Relaxed crystal structures

PaMnSi (Pnma), relaxed in r2SCAN:
{"group": "Pnma", "cell": {"a": 6.889, "b": 4.155, "c": 7.554}, "sites": [["Pa", "4c", -0.0008, 0.25, 0.1907], ["Mn", "4c", 0.3383, 0.25, 0.928], ["Si", "4c", 0.211, 0.25, 0.6032]]}

Mn5GeB2 (I4/mcm), relaxed in r2SCAN:
{"group": "I4/mcm", "cell": {"a": 5.645, "c": 10.761}, "sites": [["Mn", "4c", 0, 0, 0], ["Mn", "16l", 0.1706, 0.6706, 0.1314], ["Ge", "4a", 0, 0, 0.25], ["B", "8h", 0.3818, 0.8818, 0]]}
